Relaxed structures from a DFT study of Ir (Fm-3m); in tension along [100]

They can include metastable forms, forms that only their symmetry keeps from distorting, and reference structures, such as a clean host or a free molecule. Many lattices were held, and may come from another functional.

The crystal (Ir), relaxed in r2SCAN with its tensile strain held at 1% and its other strains free:
{"group": "I4/mmm", "cell": {"a": 2.71, "c": 3.882}, "sites": [["Ir", "2a", 0, 0, 0]]}

The crystal (Ir), relaxed in r2SCAN with its tensile strain held at 2.5% and its other strains free:
{"group": "I4/mmm", "cell": {"a": 2.7, "c": 3.94}, "sites": [["Ir", "2a", 0, 0, 0]]}

The crystal (Ir), relaxed in r2SCAN with its tensile strain held at 5% and its other strains free:
{"group": "I4/mmm", "cell": {"a": 2.684, "c": 4.036}, "sites": [["Ir", "2a", 0, 0, 0]]}

The crystal (Ir), relaxed in r2SCAN with its tensile strain held at 7.5% and its other strains free:
{"group": "I4/mmm", "cell": {"a": 2.67, "c": 4.132}, "sites": [["Ir", "2a", 0, 0, 0]]}

The crystal (Ir), relaxed in r2SCAN with its tensile strain held at 10% and its other strains free:
{"group": "I4/mmm", "cell": {"a": 2.656, "c": 4.228}, "sites": [["Ir", "2a", 0, 0, 0]]}

The crystal (Ir), relaxed in r2SCAN with its tensile strain held at 12.5% and its other strains free:
{"group": "I4/mmm", "cell": {"a": 2.642, "c": 4.324}, "sites": [["Ir", "2a", 0, 0, 0]]}

The crystal (Ir), relaxed in r2SCAN with its tensile strain held at 15% and its other strains free:
{"group": "I4/mmm", "cell": {"a": 2.628, "c": 4.42}, "sites": [["Ir", "2a", 0, 0, 0]]}

The crystal (Ir), relaxed in r2SCAN with its tensile strain held at 17.5% and its other strains free:
{"group": "I4/mmm", "cell": {"a": 2.614, "c": 4.516}, "sites": [["Ir", "2a", 0, 0, 0]]}

The crystal (Ir), relaxed in r2SCAN with its tensile strain held at 20% and its other strains free:
{"group": "I4/mmm", "cell": {"a": 2.602, "c": 4.612}, "sites": [["Ir", "2a", 0, 0, 0]]}

The crystal (Ir), relaxed in r2SCAN with its tensile strain held at 25% and its other strains free:
{"group": "I4/mmm", "cell": {"a": 2.578, "c": 4.804}, "sites": [["Ir", "2a", 0, 0, 0]]}

The crystal (Ir), relaxed in r2SCAN with its tensile strain held at 27.5% and its other strains free:
{"group": "I4/mmm", "cell": {"a": 2.569, "c": 4.9}, "sites": [["Ir", "2a", 0, 0, 0]]}

The crystal (Ir), relaxed in r2SCAN with its tensile strain held at 30% and its other strains free:
{"group": "I4/mmm", "cell": {"a": 2.56, "c": 4.996}, "sites": [["Ir", "2a", 0, 0, 0]]}

The crystal (Ir), relaxed in r2SCAN with its tensile strain held at 22.5% and its other strains free:
{"group": "I4/mmm", "cell": {"a": 2.59, "c": 4.708}, "sites": [["Ir", "2a", 0, 0, 0]]}

The crystal (Ir), relaxed in PBEsol with its tensile strain held at 1% and its other strains free:
{"group": "I4/mmm", "cell": {"a": 2.701, "c": 3.868}, "sites": [["Ir", "2a", 0, 0, 0]]}

The crystal (Ir), relaxed in PBEsol with its tensile strain held at 2.5% and its other strains free:
{"group": "I4/mmm", "cell": {"a": 2.69, "c": 3.925}, "sites": [["Ir", "2a", 0, 0, 0]]}

The crystal (Ir), relaxed in PBEsol with its tensile strain held at 5% and its other strains free:
{"group": "I4/mmm", "cell": {"a": 2.674, "c": 4.021}, "sites": [["Ir", "2a", 0, 0, 0]]}

The crystal (Ir), relaxed in PBEsol with its tensile strain held at 7.5% and its other strains free:
{"group": "I4/mmm", "cell": {"a": 2.66, "c": 4.117}, "sites": [["Ir", "2a", 0, 0, 0]]}

The crystal (Ir), relaxed in PBEsol with its tensile strain held at 10% and its other strains free:
{"group": "I4/mmm", "cell": {"a": 2.646, "c": 4.213}, "sites": [["Ir", "2a", 0, 0, 0]]}

The crystal (Ir), relaxed in PBEsol with its tensile strain held at 12.5% and its other strains free:
{"group": "I4/mmm", "cell": {"a": 2.631, "c": 4.308}, "sites": [["Ir", "2a", 0, 0, 0]]}

The crystal (Ir), relaxed in PBEsol with its tensile strain held at 15% and its other strains free:
{"group": "I4/mmm", "cell": {"a": 2.617, "c": 4.404}, "sites": [["Ir", "2a", 0, 0, 0]]}

The crystal (Ir), relaxed in PBEsol with its tensile strain held at 17.5% and its other strains free:
{"group": "I4/mmm", "cell": {"a": 2.604, "c": 4.5}, "sites": [["Ir", "2a", 0, 0, 0]]}

The crystal (Ir), relaxed in PBEsol with its tensile strain held at 20% and its other strains free:
{"group": "I4/mmm", "cell": {"a": 2.592, "c": 4.596}, "sites": [["Ir", "2a", 0, 0, 0]]}

The crystal (Ir), relaxed in PBEsol with its tensile strain held at 22.5% and its other strains free:
{"group": "I4/mmm", "cell": {"a": 2.58, "c": 4.691}, "sites": [["Ir", "2a", 0, 0, 0]]}

The crystal (Ir), relaxed in PBEsol with its tensile strain held at 27.5% and its other strains free:
{"group": "I4/mmm", "cell": {"a": 2.56, "c": 4.883}, "sites": [["Ir", "2a", 0, 0, 0]]}

The crystal (Ir), relaxed in PBEsol with its tensile strain held at 30% and its other strains free:
{"group": "I4/mmm", "cell": {"a": 2.551, "c": 4.979}, "sites": [["Ir", "2a", 0, 0, 0]]}

The crystal (Ir), relaxed in PBEsol with its tensile strain held at 32.5% and its other strains free:
{"group": "I4/mmm", "cell": {"a": 2.542, "c": 5.074}, "sites": [["Ir", "2a", 0, 0, 0]]}

The crystal (Ir), relaxed in PBEsol with its tensile strain held at 25% and its other strains free:
{"group": "I4/mmm", "cell": {"a": 2.569, "c": 4.787}, "sites": [["Ir", "2a", 0, 0, 0]]}

The crystal (Ir), relaxed in RPBE with its tensile strain held at 1% and its other strains free:
{"group": "I4/mmm", "cell": {"a": 2.74, "c": 3.924}, "sites": [["Ir", "2a", 0, 0, 0]]}

The crystal (Ir), relaxed in RPBE with its tensile strain held at 2.5% and its other strains free:
{"group": "I4/mmm", "cell": {"a": 2.73, "c": 3.983}, "sites": [["Ir", "2a", 0, 0, 0]]}

The crystal (Ir), relaxed in RPBE with its tensile strain held at 5% and its other strains free:
{"group": "I4/mmm", "cell": {"a": 2.714, "c": 4.08}, "sites": [["Ir", "2a", 0, 0, 0]]}

The crystal (Ir), relaxed in RPBE with its tensile strain held at 7.5% and its other strains free:
{"group": "I4/mmm", "cell": {"a": 2.699, "c": 4.177}, "sites": [["Ir", "2a", 0, 0, 0]]}

The crystal (Ir), relaxed in RPBE with its tensile strain held at 10% and its other strains free:
{"group": "I4/mmm", "cell": {"a": 2.686, "c": 4.274}, "sites": [["Ir", "2a", 0, 0, 0]]}

The crystal (Ir), relaxed in RPBE with its tensile strain held at 12.5% and its other strains free:
{"group": "I4/mmm", "cell": {"a": 2.673, "c": 4.371}, "sites": [["Ir", "2a", 0, 0, 0]]}

The crystal (Ir), relaxed in RPBE with its tensile strain held at 15% and its other strains free:
{"group": "I4/mmm", "cell": {"a": 2.658, "c": 4.468}, "sites": [["Ir", "2a", 0, 0, 0]]}

The crystal (Ir), relaxed in RPBE with its tensile strain held at 17.5% and its other strains free:
{"group": "I4/mmm", "cell": {"a": 2.645, "c": 4.565}, "sites": [["Ir", "2a", 0, 0, 0]]}

The crystal (Ir), relaxed in RPBE with its tensile strain held at 20% and its other strains free:
{"group": "I4/mmm", "cell": {"a": 2.633, "c": 4.662}, "sites": [["Ir", "2a", 0, 0, 0]]}

The crystal (Ir), relaxed in RPBE with its tensile strain held at 25% and its other strains free:
{"group": "I4/mmm", "cell": {"a": 2.61, "c": 4.857}, "sites": [["Ir", "2a", 0, 0, 0]]}

The crystal (Ir), relaxed in RPBE with its tensile strain held at 27.5% and its other strains free:
{"group": "I4/mmm", "cell": {"a": 2.601, "c": 4.954}, "sites": [["Ir", "2a", 0, 0, 0]]}

The crystal (Ir), relaxed in RPBE with its tensile strain held at 30% and its other strains free:
{"group": "I4/mmm", "cell": {"a": 2.592, "c": 5.051}, "sites": [["Ir", "2a", 0, 0, 0]]}

The crystal (Ir), relaxed in RPBE with its tensile strain held at 22.5% and its other strains free:
{"group": "I4/mmm", "cell": {"a": 2.621, "c": 4.76}, "sites": [["Ir", "2a", 0, 0, 0]]}
